Relaxed point defects in TlScO3 (R-3)

Each is one defect in a periodic cell, named by the atoms that it adds and removes. Nearby atoms may have rearranged, and its site needn't be the most stable one. Unless it was free, the lattice is the bulk crystal's, which may come from another functional.

One O vacancy (O35Sc12Tl12, charge +2), loosely relaxed in r2SCAN:
59
Lattice="-2.7699 7.9959 -4.8826 -5.5398 6.3968 4.8826 5.5398 6.3968 4.8826" pbc="T T T"
Tl -2.689 7.91 -3.001
Tl -0.003 9.613 -1.95
O -0.776 4.664 -1.129
O -1.218 7.946 -1.147
O -0.887 11.451 -1.141
O -3.863 12.699 -1.141
Sc 0.008 6.391 -0.289
Sc -2.651 11.4 -0.112
Sc 0.002 3.204 0.285
Sc -5.52 12.766 0.258
Sc 0.076 12.827 0.251
Sc -2.702 7.855 0.402
O -2.085 9.714 1.03
O 0.756 4.942 1.139
O -4.634 7.817 1.102
O 0.868 7.788 1.13
O -4.376 11.267 1.147
O 1.099 1.699 1.23
O -1.615 6.417 1.179
O 1.144 11.304 1.166
O -7.363 12.49 1.16
O -1.797 12.625 1.192
O -4.86 14.5 1.173
O 0.783 14.557 1.191
O -1.852 2.908 1.258
Tl -0.021 9.612 1.943
Tl -2.778 4.757 2.01
Tl -5.573 9.605 1.991
Tl -2.848 14.394 1.982
Tl -0.163 15.95 2.758
Tl 0.034 6.414 2.9
Tl 2.742 11.201 2.916
Tl -2.799 11.165 2.971
O -3.52 6.237 3.728
O 2.074 6.272 3.708
O -0.941 8.23 3.671
O 4.646 8.224 3.736
O -3.92 9.469 3.736
O 1.641 9.511 3.722
O -0.743 11.069 3.679
O -3.681 13.019 3.705
O 1.873 13.16 3.687
O -1.136 14.308 3.701
O -3.512 15.851 3.721
O -0.858 17.746 3.722
O -3.857 19.094 3.729
Sc -2.775 7.976 4.622
Sc 2.771 8.007 4.557
Sc -0.001 12.808 4.591
Sc -2.762 17.56 4.617
Sc -0.019 9.599 5.116
Sc -2.781 14.386 5.166
O 1.082 8.047 5.959
O -1.871 9.352 6.032
O 0.77 11.336 5.987
O -1.621 12.889 6.02
O -2.046 16.097 6.043
Tl -2.752 11.189 6.839
Tl 0.004 12.81 7.756

One O vacancy (O35Sc12Tl12, charge +1, atomic moments summing to 0.7 μB), loosely relaxed in r2SCAN:
59
Lattice="-2.7699 7.9959 -4.8826 -5.5398 6.3968 4.8826 5.5398 6.3968 4.8826" pbc="T T T"
Tl -2.734 7.926 -2.976
Tl -0.006 9.598 -1.967
O -0.753 4.674 -1.167
O -1.231 7.938 -1.153
O -0.917 11.431 -1.162
O -3.877 12.695 -1.153
Sc -0.004 6.395 -0.296
Sc -2.69 11.363 -0.142
Sc 0.057 12.806 0.238
Sc 0.011 3.204 0.257
Sc -5.534 12.787 0.259
Sc -2.728 7.852 0.381
O -2.096 9.702 1.034
O 0.757 4.944 1.123
O -4.648 7.798 1.108
O 0.852 7.784 1.128
O -4.395 11.278 1.146
O 0.793 14.509 1.117
O 1.109 1.694 1.206
O -1.826 2.969 1.162
O -1.638 6.417 1.175
O 1.129 11.294 1.165
O -7.379 12.513 1.169
O -1.828 12.606 1.166
O -4.801 14.514 1.168
Tl -2.799 4.722 2.004
Tl -5.567 9.597 1.974
Tl -0.029 9.607 1.957
Tl -2.757 14.455 1.992
Tl 0.023 6.4 2.892
Tl 2.743 11.18 2.909
Tl -2.805 11.195 2.955
Tl 0.129 15.957 2.993
O -3.516 6.265 3.725
O 2.048 6.273 3.716
O -0.919 8.22 3.69
O 4.647 8.224 3.718
O -3.898 9.473 3.714
O 1.638 9.497 3.724
O -0.756 11.058 3.681
O -3.706 13.031 3.696
O 1.865 13.1 3.703
O -1.177 14.271 3.71
O -3.538 15.857 3.738
O -0.907 17.828 3.726
O -3.877 19.078 3.71
Sc -2.76 7.984 4.622
Sc 2.78 8.002 4.628
Sc -0.029 12.801 4.586
Sc -2.757 17.566 4.604
Sc 0.009 9.59 5.142
Sc -2.789 14.387 5.158
O 1.159 8.117 6.048
O -1.862 9.357 6.034
O 0.746 11.34 5.999
O -1.643 12.883 6.027
O -2.045 16.102 6.034
Tl -2.76 11.186 6.845
Tl -0.007 12.801 7.765

One Sc vacancy (O36Sc11Tl12, charge -3), relaxed in r2SCAN:
59
Lattice="-2.7699 7.9959 -4.8826 -5.5398 6.3968 4.8826 5.5398 6.3968 4.8826" pbc="T T T"
Tl -2.774 7.986 -2.642
Tl 0.015 9.622 -1.999
O -0.957 7.869 -1.313
O -3.567 9.617 -1.305
O -0.726 4.665 -1.175
O -0.912 11.426 -1.157
O -3.907 12.669 -1.109
Sc -0.075 6.427 -0.239
Sc -2.787 11.118 -0.225
Sc -0.006 3.176 0.269
Sc -5.565 12.806 0.263
Sc 0.006 12.804 0.283
O 1.109 1.665 1.143
O -1.909 3.026 1.092
O 0.778 4.874 1.138
O 0.946 7.784 1.14
O 1.094 11.235 1.075
O -7.438 12.589 1.126
O -1.852 12.657 1.133
O -4.77 14.525 1.107
O 0.762 14.52 1.133
O -4.449 11.325 1.173
O -1.466 6.408 1.284
O -4.805 7.688 1.289
O -2.045 9.936 1.309
Tl -0.073 9.537 1.937
Tl -2.768 4.884 1.951
Tl -5.455 9.577 1.956
Tl -2.775 14.404 1.976
Tl 0.004 6.351 2.937
Tl 2.782 11.117 2.86
Tl -0.03 16.041 2.871
Tl -2.74 11.236 2.959
O 1.79 12.864 3.568
O -3.515 6.276 3.742
O 2.024 6.272 3.721
O 4.598 8.238 3.738
O 1.618 9.436 3.681
O -3.671 13.017 3.733
O -1.102 14.306 3.725
O -3.464 15.87 3.695
O -0.941 17.855 3.703
O -3.908 19.099 3.7
O -0.908 8.215 3.757
O -3.897 9.503 3.763
O -0.712 11.09 3.781
Sc -2.788 7.991 4.612
Sc 2.775 7.992 4.631
Sc 0.102 12.841 4.644
Sc -2.774 17.61 4.625
Sc 0.004 9.61 5.115
Sc -2.747 14.385 5.137
O 1.129 8.113 6.047
O 0.746 11.295 6.043
O -1.697 12.859 6.018
O -2.012 16.124 6.021
O -1.846 9.354 6.054
Tl -2.777 11.183 6.845
Tl -0.03 12.804 7.81

One Sc vacancy (O36Sc11Tl12, charge -2, atomic moments summing to 0.9 μB), relaxed in r2SCAN:
59
Lattice="-2.7699 7.9959 -4.8826 -5.5398 6.3968 4.8826 5.5398 6.3968 4.8826" pbc="T T T"
Tl -2.774 7.988 -2.653
Tl 0.014 9.626 -2.001
O -0.959 7.868 -1.322
O -3.559 9.618 -1.312
O -0.714 4.664 -1.182
O -0.911 11.434 -1.163
O -3.908 12.684 -1.124
Sc -0.059 6.435 -0.272
Sc -2.8 11.134 -0.262
Sc -0.013 3.174 0.269
Sc -5.567 12.809 0.269
Sc 0.017 12.798 0.289
O 1.112 1.669 1.135
O -1.911 3.027 1.098
O 1.099 11.234 1.088
O -7.438 12.592 1.127
O -4.758 14.528 1.1
O 0.755 14.518 1.142
O 0.752 4.9 1.153
O 0.938 7.773 1.15
O -4.427 11.329 1.172
O -1.857 12.603 1.153
O -1.469 6.39 1.266
O -4.817 7.704 1.28
O -2.024 9.913 1.279
Tl -2.786 4.857 1.963
Tl -0.028 9.547 1.96
Tl -5.468 9.594 1.958
Tl -2.772 14.401 1.984
Tl 0.005 6.37 2.945
Tl 2.79 11.128 2.871
Tl -0.03 16.024 2.879
Tl -2.746 11.23 2.958
O 1.793 12.871 3.58
O -3.514 6.273 3.728
O 2.017 6.262 3.738
O -0.911 8.223 3.737
O 4.601 8.237 3.739
O 1.623 9.445 3.696
O -3.664 13.019 3.736
O -1.116 14.297 3.72
O -3.472 15.868 3.704
O -0.93 17.845 3.712
O -3.908 19.101 3.701
O -3.895 9.518 3.758
O -0.72 11.085 3.762
Sc -2.79 7.992 4.611
Sc 2.777 7.993 4.637
Sc 0.096 12.835 4.637
Sc -2.768 17.607 4.625
Sc 0.002 9.606 5.124
Sc -2.749 14.394 5.146
O 1.121 8.103 6.047
O -1.856 9.361 6.045
O 0.737 11.299 6.044
O -1.694 12.853 6.026
O -2.016 16.126 6.028
Tl -2.781 11.18 6.858
Tl -0.03 12.808 7.814

One Tl vacancy (O36Sc12Tl11, charge -3), relaxed in r2SCAN:
59
Lattice="-2.7699 7.9959 -4.8826 -5.5398 6.3968 4.8826 5.5398 6.3968 4.8826" pbc="T T T"
Tl -0.187 9.508 -2.049
O -0.736 4.662 -1.182
O -3.891 12.689 -1.165
O -0.898 11.424 -1.15
O -1.05 7.857 -1.014
O -3.519 9.557 -0.995
Sc 0.004 6.35 -0.237
Sc -2.751 11.235 -0.23
Sc -2.765 8 0.129
Sc 0.03 3.139 0.27
Sc -5.589 12.775 0.269
Sc 0.042 12.857 0.292
O 1.229 1.804 1.101
O -1.859 2.987 1.116
O 1.131 11.298 1.13
O -7.352 12.395 1.061
O -4.782 14.504 1.123
O 0.595 14.576 1.085
O 0.74 4.886 1.167
O -1.651 6.46 1.183
O 0.928 7.732 1.2
O -4.649 7.79 1.198
O -1.987 9.741 1.179
O -4.399 11.335 1.202
O -1.852 12.623 1.176
Tl -5.568 9.622 1.946
Tl -2.793 4.766 1.968
Tl 0.047 9.599 1.963
Tl -2.771 14.45 2
Tl 2.789 11.405 2.813
Tl 0.182 15.874 2.811
Tl -0.027 6.388 2.905
Tl -2.755 11.193 2.894
O -3.492 6.258 3.71
O 2.018 6.271 3.676
O -0.89 8.243 3.702
O 4.617 8.228 3.702
O -3.897 9.494 3.672
O 1.666 9.598 3.695
O -0.744 11.107 3.728
O -3.678 12.987 3.738
O -1.134 14.303 3.734
O -3.611 15.825 3.712
O -0.85 17.723 3.657
O -3.888 19.086 3.714
O 1.799 12.965 3.884
Sc -2.781 8.014 4.624
Sc 2.737 8.009 4.592
Sc -2.728 17.55 4.571
Sc -0.026 12.81 4.682
Sc 0.011 9.626 5.109
Sc -2.791 14.374 5.132
O 1.085 8.137 5.995
O -1.82 9.391 6.009
O -2.059 16.06 6.009
O 0.686 11.317 6.103
O -1.682 12.889 6.069
Tl -2.77 11.151 6.876
Tl -0.002 12.81 7.847

One Tl vacancy (O36Sc12Tl11, charge -2, atomic moments summing to 0.8 μB), loosely relaxed in r2SCAN:
59
Lattice="-2.7699 7.9959 -4.8826 -5.5398 6.3968 4.8826 5.5398 6.3968 4.8826" pbc="T T T"
Tl -0.227 9.485 -2.071
O -0.765 4.668 -1.199
O -3.864 12.681 -1.165
O -0.863 11.411 -1.135
O -1.064 7.851 -1.008
O -3.51 9.552 -0.978
Sc 0.009 6.349 -0.241
Sc -2.718 11.222 -0.224
Sc -2.772 7.997 0.15
Sc -5.471 12.796 0.196
Sc 0.022 3.133 0.272
Sc 0.055 12.844 0.302
O 1.203 1.782 1.103
O -1.871 2.989 1.118
O 1.171 11.292 1.146
O -7.333 12.38 1.097
O -4.774 14.502 1.114
O 0.617 14.562 1.106
O 0.729 4.885 1.157
O -1.655 6.454 1.195
O 0.932 7.738 1.198
O -4.658 7.797 1.2
O -1.992 9.738 1.192
O -4.391 11.357 1.201
O -1.838 12.617 1.179
Tl -2.81 4.765 1.949
Tl -5.547 9.64 1.952
Tl 0.032 9.595 1.95
Tl -2.756 14.451 1.996
Tl 0.207 15.87 2.82
Tl -0.016 6.4 2.899
Tl -2.748 11.207 2.907
Tl 2.731 11.341 2.892
O -3.519 6.243 3.738
O 2.028 6.248 3.679
O -0.915 8.235 3.7
O 4.603 8.24 3.692
O -3.909 9.509 3.673
O 1.646 9.543 3.686
O -0.733 11.109 3.724
O -1.142 14.325 3.746
O -3.624 15.828 3.697
O -0.848 17.736 3.667
O -3.863 19.101 3.731
O -3.667 13.005 3.753
O 1.8 12.97 3.886
Sc -2.772 17.52 4.473
Sc -2.797 8.026 4.624
Sc 2.737 7.988 4.602
Sc -0.041 12.819 4.674
Sc -0.007 9.62 5.109
Sc -2.788 14.394 5.137
O 1.083 8.136 5.992
O -1.829 9.394 6.006
O -2.031 16.167 5.975
O 0.671 11.32 6.102
O -1.694 12.901 6.068
Tl -2.78 11.144 6.874
Tl -0.012 12.83 7.826

One interstitial O atom (O37Sc12Tl12, charge -2), loosely relaxed in r2SCAN:
61
Lattice="-2.7699 7.9959 -4.8826 -5.5398 6.3968 4.8826 5.5398 6.3968 4.8826" pbc="T T T"
Tl -2.771 8.044 -2.915
O -3.256 10.231 -2.372
Tl 0.021 9.578 -2.062
O -0.695 4.677 -1.198
O -0.864 11.382 -1.19
O -1.192 7.937 -1.146
O -3.91 12.726 -1.149
Sc -2.878 11.061 -0.43
Sc -0.008 6.383 -0.297
O -4.171 9.39 -0.227
Sc -0.011 12.763 0.23
Sc -5.513 12.834 0.289
Sc -0.06 3.089 0.432
Sc -2.813 7.952 0.351
O -2.11 3.208 0.793
O 0.735 4.902 1.13
O 0.924 7.752 1.119
O -1.983 9.706 1.111
O -1.851 12.548 1.083
O 0.722 14.519 1.09
O -4.717 14.558 1.137
O -1.615 6.478 1.169
O 1.172 11.315 1.151
O -7.403 12.611 1.151
O -4.376 11.477 1.275
O -4.622 7.511 1.378
Tl -5.408 9.576 1.864
Tl 0.021 9.602 1.894
Tl -2.826 4.823 2
Tl -2.7 14.372 1.957
Tl 0.018 6.369 2.87
Tl -2.75 11.226 2.852
Tl 2.83 11.184 2.934
Tl 0.1 16.022 2.851
O 1.591 9.474 3.575
O -3.457 6.241 3.7
O 2.048 6.24 3.662
O -0.859 8.211 3.652
O -3.886 9.516 3.664
O -0.744 11.089 3.693
O -3.681 13.044 3.721
O 1.86 13.045 3.734
O -1.123 14.283 3.69
O -3.503 15.887 3.718
O -0.889 17.826 3.735
O -3.884 19.062 3.696
O 4.641 8.203 3.767
Sc -2.733 8.014 4.494
Sc 2.748 8.009 4.544
Sc -0.015 12.784 4.639
Sc -2.724 17.583 4.621
Sc 0.016 9.591 5.085
Sc -2.758 14.398 5.109
O -4.232 7.959 5.84
O 1.138 8.094 6.001
O -1.842 9.389 5.96
O 0.697 11.256 5.999
O -1.677 12.893 6.012
O -1.967 16.111 6.019
Tl -2.758 11.174 6.805
Tl -0.024 12.763 7.866

One interstitial O atom (O37Sc12Tl12, charge -1, atomic moments summing to 0.9 μB), loosely relaxed in r2SCAN:
61
Lattice="-2.7699 7.9959 -4.8826 -5.5398 6.3968 4.8826 5.5398 6.3968 4.8826" pbc="T T T"
Tl -2.735 7.964 -3.004
Tl -0.039 9.606 -2.032
O -3.105 9.906 -1.944
O -0.719 4.674 -1.202
O -1.143 7.889 -1.177
O -0.873 11.425 -1.172
O -3.906 12.717 -1.164
Sc 0.005 6.39 -0.3
O -4.245 9.452 -0.253
Sc -2.835 11.139 -0.29
Sc -0.02 3.176 0.221
Sc -0.004 12.782 0.232
Sc -2.79 7.98 0.267
Sc -5.512 12.821 0.257
O -1.955 3.047 0.994
O 0.728 4.904 1.119
O -1.64 6.489 1.14
O 0.92 7.756 1.137
O -1.987 9.709 1.111
O 1.163 11.311 1.145
O -7.389 12.56 1.123
O -1.848 12.575 1.117
O 0.748 14.534 1.089
O -4.785 14.565 1.133
O -4.592 7.573 1.311
O -4.376 11.492 1.305
Tl -5.437 9.593 1.839
Tl 0.026 9.598 1.917
Tl -2.795 4.814 1.967
Tl -2.768 14.383 1.966
Tl 0.039 15.998 2.814
Tl 0.007 6.377 2.869
Tl -2.739 11.225 2.896
Tl 2.807 11.185 2.885
O 1.63 9.497 3.643
O -3.489 6.253 3.712
O 2.044 6.258 3.669
O -0.882 8.222 3.66
O 4.621 8.236 3.665
O -3.888 9.517 3.655
O -0.718 11.081 3.688
O -3.666 13.035 3.736
O 1.869 13.057 3.682
O -1.129 14.279 3.688
O -3.525 15.871 3.703
O -0.897 17.824 3.69
O -3.884 19.084 3.694
Sc -2.752 8.007 4.527
Sc 2.762 8.005 4.541
Sc 0.009 12.801 4.618
Sc -2.742 17.575 4.578
Sc 0.007 9.585 5.098
Sc -2.754 14.393 5.119
O -4.356 8.051 5.859
O 1.124 8.076 5.985
O -1.863 9.387 5.975
O 0.725 11.272 5.999
O -1.654 12.88 6.004
O -1.988 16.12 5.998
Tl -2.777 11.186 6.821
Tl -0.012 12.781 7.806

One interstitial Sc atom (O36Sc13Tl12, charge +3), relaxed in r2SCAN:
61
Lattice="-2.7699 7.9959 -4.8826 -5.5398 6.3968 4.8826 5.5398 6.3968 4.8826" pbc="T T T"
Tl -2.738 7.933 -2.949
Tl 0.055 9.593 -1.939
O -0.742 4.751 -1.303
O -1.133 7.927 -1.177
O -1.087 11.377 -1.162
O -3.744 12.576 -1.165
O -3.459 9.667 -1.147
Sc -0.043 3.191 -0.266
Sc -0.035 6.404 -0.271
Sc -5.542 12.803 0.242
Sc -2.734 7.99 0.262
Sc -2.725 11.204 0.259
Sc 0.026 12.819 0.276
O 0.689 4.727 1.14
O -4.616 7.771 1.09
O 1.119 11.273 1.111
O -7.398 12.561 1.088
O 0.975 1.818 1.158
O -1.681 3.016 1.154
O -1.636 6.468 1.168
O 0.882 7.733 1.191
O -4.819 14.527 1.158
O 0.762 14.547 1.158
O -2.026 9.643 1.296
O -4.434 11.388 1.298
O -1.757 12.597 1.334
Tl -5.548 9.598 1.676
Tl -2.822 4.8 1.93
Tl 0.029 9.597 2.019
Tl -2.786 14.392 1.997
Sc 0 3.197 2.438
Tl -0.03 6.459 2.941
Tl 2.742 11.192 2.856
Tl -0.032 15.934 2.908
Tl -2.759 11.191 3.198
O 4.529 8.194 3.542
O -3.874 9.401 3.577
O 2.01 6.243 3.718
O -3.49 6.262 3.717
O 1.89 13.057 3.683
O -3.481 15.846 3.705
O -0.852 17.813 3.688
O -3.932 19.095 3.703
O -0.91 8.229 3.787
O 1.653 9.516 3.764
O -0.705 11.034 3.754
O -3.691 13.018 3.785
O -1.144 14.299 3.752
Sc -2.766 7.987 4.633
Sc 2.747 7.972 4.6
Sc 0.018 12.797 4.575
Sc -2.77 17.606 4.56
Sc 0.002 9.581 5.197
Sc -2.785 14.389 5.183
O -1.624 12.887 6.005
O -2.062 16.152 6.003
O 1.164 8.091 6.055
O -1.917 9.374 6.07
O 0.714 11.34 6.052
Tl -2.737 11.252 6.85
Tl 0.016 12.795 7.76

One interstitial Tl atom (O36Sc12Tl13, charge +3), loosely relaxed in r2SCAN:
61
Lattice="-2.7699 7.9959 -4.8826 -5.5398 6.3968 4.8826 5.5398 6.3968 4.8826" pbc="T T T"
Tl -2.766 7.873 -2.928
Tl -2.78 11.169 -2.454
Tl 0.073 9.541 -1.966
O -0.73 4.732 -1.328
O -1.154 7.912 -1.188
O -3.55 9.562 -1.089
O -0.984 11.322 -1.104
O -3.767 12.653 -1.113
Sc -0.061 3.174 -0.276
Sc -0.04 6.394 -0.297
Sc -2.721 11.175 0.242
Sc -5.551 12.781 0.247
Sc -2.742 7.951 0.268
Sc 0.032 12.798 0.278
O 0.983 1.693 1.083
O -1.8 3.027 1.072
O 0.765 4.779 1.059
O -4.618 7.723 1.106
O 1.134 11.263 1.116
O -7.396 12.523 1.092
O -4.822 14.506 1.149
O -1.629 6.433 1.161
O 0.867 7.742 1.159
O 0.755 14.538 1.15
O -2.052 9.616 1.295
O -4.422 11.373 1.298
O -1.748 12.547 1.333
Tl -5.538 9.575 1.647
Tl -2.861 4.807 1.936
Tl 0.008 9.601 1.996
Tl -2.788 14.343 1.973
Tl -0.017 6.472 2.901
Tl 2.749 11.14 2.859
Tl -0.081 15.911 2.879
Tl -2.785 11.167 3.205
O 4.505 8.195 3.519
O -3.9 9.368 3.553
O -3.505 6.233 3.703
O 2.003 6.206 3.704
O 1.622 9.48 3.737
O -0.73 11.01 3.749
O -3.704 13.018 3.748
O 1.89 12.997 3.696
O -1.153 14.256 3.738
O -3.462 15.834 3.687
O -0.847 17.792 3.684
O -3.919 19.091 3.707
O -0.929 8.218 3.761
Sc 2.726 7.947 4.576
Sc -2.774 7.958 4.604
Sc 0.005 12.764 4.574
Sc -2.765 17.585 4.556
Sc -0.021 9.55 5.181
Sc -2.789 14.372 5.163
O 1.135 8.045 6.029
O 0.675 11.302 6.049
O -1.632 12.881 5.999
O -2.054 16.126 5.987
O -1.939 9.344 6.051
Tl -2.705 11.227 6.857
Tl 0 12.795 7.763

One interstitial Tl atom (O36Sc12Tl13, charge +1), loosely relaxed in r2SCAN:
61
Lattice="-2.7699 7.9959 -4.8826 -5.5398 6.3968 4.8826 5.5398 6.3968 4.8826" pbc="T T T"
Tl -2.715 7.849 -3.005
Tl -2.953 10.764 -2.431
Tl 0.071 9.588 -1.97
O -0.714 4.803 -1.348
O -1.199 7.973 -1.178
O -0.867 11.381 -1.059
O -3.76 12.691 -1.052
O -4.018 9.536 -0.46
Sc -0.039 3.218 -0.29
Sc -0.05 6.424 -0.28
Sc -2.716 11.255 0.19
Sc -5.502 12.803 0.228
Sc -2.788 7.968 0.302
Sc 0.07 12.806 0.285
O -1.889 3.155 0.84
O 0.716 4.787 1.046
O -7.354 12.506 1.083
O -1.632 6.471 1.16
O -4.618 7.554 1.247
O 0.897 7.734 1.166
O -1.986 9.66 1.231
O 1.194 11.277 1.157
O -4.844 14.551 1.169
O 0.746 14.579 1.172
O -1.721 12.604 1.32
O -4.353 11.53 1.391
Tl -5.383 9.594 1.515
Tl -2.85 4.805 1.913
Tl 0.021 9.586 1.981
Tl -2.819 14.353 1.981
Tl -0.006 6.397 2.883
Tl 2.789 11.129 2.876
Tl -0.129 15.867 2.913
Tl -2.776 11.233 3.187
O 4.495 8.209 3.52
O -3.876 9.418 3.472
O -3.44 6.191 3.651
O 2.031 6.217 3.71
O -0.894 8.189 3.732
O 1.589 9.477 3.677
O -0.738 11.008 3.742
O 1.885 13.027 3.694
O -3.454 15.84 3.702
O -0.846 17.794 3.679
O -3.873 19.1 3.737
O -3.715 13.068 3.762
O -1.161 14.193 3.765
Sc -2.781 7.949 4.531
Sc 2.741 7.989 4.56
Sc 0.015 12.723 4.619
Sc -2.728 17.577 4.569
Sc -0.04 9.53 5.164
Sc -2.758 14.36 5.189
O -4.536 7.974 5.643
O 1.131 8.052 6.041
O -1.953 9.342 6.026
O 0.673 11.233 6.032
O -1.671 12.817 5.996
O -1.959 16.115 5.972
Tl -2.796 11.192 6.871
Tl -0.012 12.789 7.8

O in place of one Sc atom (O37Sc11Tl12, charge +1, atomic moments summing to 1.7 μB), loosely relaxed in r2SCAN:
60
Lattice="-2.7699 7.9959 -4.8826 -5.5398 6.3968 4.8826 5.5398 6.3968 4.8826" pbc="T T T"
Tl -2.746 8.01 -2.702
Tl 0.02 9.677 -1.989
O -0.949 7.904 -1.336
O -3.546 9.622 -1.33
O -0.935 11.487 -1.222
O -3.958 12.756 -1.224
O -0.758 4.729 -1.101
Sc -2.825 11.199 -0.387
Sc -0.009 6.496 -0.321
Sc 0 3.233 0.318
Sc -5.585 12.803 0.319
Sc 0.039 12.774 0.283
O -2.933 7.702 0.624
O 1.122 1.696 1.101
O -1.885 3.03 1.091
O -2.067 6.763 1.097
O 1.125 11.21 1.095
O -4.41 11.296 1.144
O -7.43 12.567 1.145
O -1.878 12.56 1.145
O -4.751 14.538 1.069
O 0.792 14.529 1.099
O 0.642 5.006 1.213
O -4.204 7.636 1.158
O 0.884 7.722 1.18
O -1.908 10.041 1.152
Tl 0.063 9.556 1.997
Tl -5.522 9.684 2.045
Tl -2.794 14.391 2.011
Tl -2.864 4.69 2.068
Tl -2.755 11.23 2.929
Tl 2.772 11.175 2.91
Tl -0.014 15.911 2.897
Tl 0.078 6.405 3.017
O 1.697 12.905 3.481
O -3.56 6.246 3.713
O 2.108 6.269 3.715
O -0.926 8.21 3.667
O 4.675 8.269 3.665
O -3.914 9.532 3.689
O 1.634 9.46 3.727
O -3.469 15.82 3.729
O -3.92 19.002 3.705
O -0.742 11.029 3.753
O -3.659 13.003 3.768
O -1.122 14.236 3.767
O -0.891 17.761 3.768
Sc -2.814 7.984 4.61
Sc 2.814 8.002 4.632
Sc 0.052 12.711 4.572
Sc -2.753 17.56 4.635
Sc -0.001 9.564 5.149
Sc -2.731 14.371 5.182
O 1.14 8.064 6.047
O -1.893 9.393 6.011
O 0.734 11.294 6.042
O -1.531 12.926 6.114
O -1.981 16.083 6.07
Tl -2.79 11.223 6.832
Tl -0.07 12.732 7.934

O in place of one Sc atom (O37Sc11Tl12, charge -1), loosely relaxed in r2SCAN:
60
Lattice="-2.7699 7.9959 -4.8826 -5.5398 6.3968 4.8826 5.5398 6.3968 4.8826" pbc="T T T"
Tl -2.76 7.995 -2.685
Tl 0.047 9.65 -2.037
O -0.924 7.884 -1.403
O -3.558 9.629 -1.364
O -0.712 4.718 -1.164
O -0.919 11.457 -1.213
O -3.905 12.683 -1.172
Sc -0.001 6.487 -0.352
Sc -2.782 11.106 -0.31
Sc -0.017 3.212 0.272
Sc -5.559 12.784 0.318
Sc 0.025 12.808 0.275
O -4.733 14.523 1.048
O 1.12 1.677 1.081
O -1.922 3.102 1.074
O -1.734 6.895 1.126
O 0.916 7.741 1.132
O 1.104 11.25 1.067
O -7.42 12.583 1.129
O 0.759 14.542 1.131
O 0.585 4.993 1.201
O -2.577 7.938 1.172
O -1.924 9.698 1.157
O -4.379 11.272 1.151
O -1.852 12.523 1.15
O -4.887 7.661 1.285
Tl -5.496 9.586 1.962
Tl 0.076 9.568 1.985
Tl -2.767 14.365 1.968
Tl -2.82 4.773 2.078
Tl -2.721 11.197 2.914
Tl 2.806 11.151 2.896
Tl -0.042 15.958 2.892
Tl 0.03 6.393 2.987
O 1.764 12.885 3.538
O -3.501 6.226 3.687
O 2.054 6.276 3.739
O -0.899 8.206 3.727
O 4.609 8.273 3.746
O -3.896 9.546 3.733
O 1.622 9.453 3.697
O -0.725 11.039 3.745
O -3.67 13.012 3.697
O -1.129 14.251 3.715
O -3.46 15.856 3.697
O -3.891 19.086 3.701
O -0.897 17.783 3.77
Sc -2.805 7.98 4.574
Sc 2.788 8.004 4.636
Sc 0.085 12.79 4.615
Sc -2.767 17.593 4.631
Sc -0.002 9.587 5.143
Sc -2.746 14.375 5.138
O -1.885 9.375 6.022
O 0.78 11.287 6.004
O -1.738 12.804 5.994
O 1.13 8.094 6.063
O -2.039 16.109 6.063
Tl -2.857 11.19 6.828
Tl -0.086 12.794 7.816

O in place of one Sc atom (O37Sc11Tl12, charge -3), loosely relaxed in r2SCAN:
60
Lattice="-2.7699 7.9959 -4.8826 -5.5398 6.3968 4.8826 5.5398 6.3968 4.8826" pbc="T T T"
Tl -2.772 7.977 -2.645
Tl -0.019 9.635 -2.038
O -0.921 7.834 -1.383
O -3.551 9.626 -1.317
O -0.743 4.674 -1.178
O -0.931 11.453 -1.206
O -3.964 12.697 -1.149
Sc -0.016 6.427 -0.306
Sc -2.818 11.176 -0.259
Sc 0.008 3.177 0.248
Sc -5.619 12.815 0.286
Sc 0.016 12.785 0.284
O -1.887 12.78 1.03
O 1.115 1.656 1.104
O -1.882 3.042 1.097
O 0.729 4.889 1.148
O 0.988 7.694 1.143
O 1.043 11.162 1.057
O -7.483 12.57 1.122
O -4.808 14.529 1.088
O 0.774 14.506 1.138
O -4.479 11.36 1.156
O -1.463 6.399 1.278
O -4.893 7.695 1.269
O -2.047 10.165 1.291
O -1.93 7.777 1.391
Tl -0.17 9.382 1.892
Tl -2.806 14.47 1.942
Tl -2.82 4.794 2.019
Tl -5.438 9.605 1.951
Tl 2.736 11.082 2.843
Tl -0.019 15.995 2.898
Tl 0.09 6.3 2.996
Tl -2.721 11.304 2.953
O 1.795 12.854 3.567
O -3.547 6.254 3.717
O 2.114 6.274 3.699
O 4.605 8.249 3.735
O 1.623 9.403 3.677
O -3.876 9.531 3.749
O -3.672 13.029 3.707
O -1.115 14.272 3.703
O -3.49 15.849 3.68
O -0.95 17.812 3.733
O -3.902 19.075 3.694
O -0.7 11.054 3.767
O -0.809 8.11 3.878
Sc -2.771 7.978 4.534
Sc 2.796 7.998 4.646
Sc 0.099 12.818 4.627
Sc -2.804 17.58 4.627
Sc 0.024 9.602 5.104
Sc -2.731 14.378 5.137
O -1.848 9.344 6.023
O 0.745 11.299 6.043
O -1.711 12.818 5.982
O -2.014 16.109 6.014
O 1.178 8.151 6.083
Tl -2.777 11.158 6.813
Tl -0.071 12.806 7.799
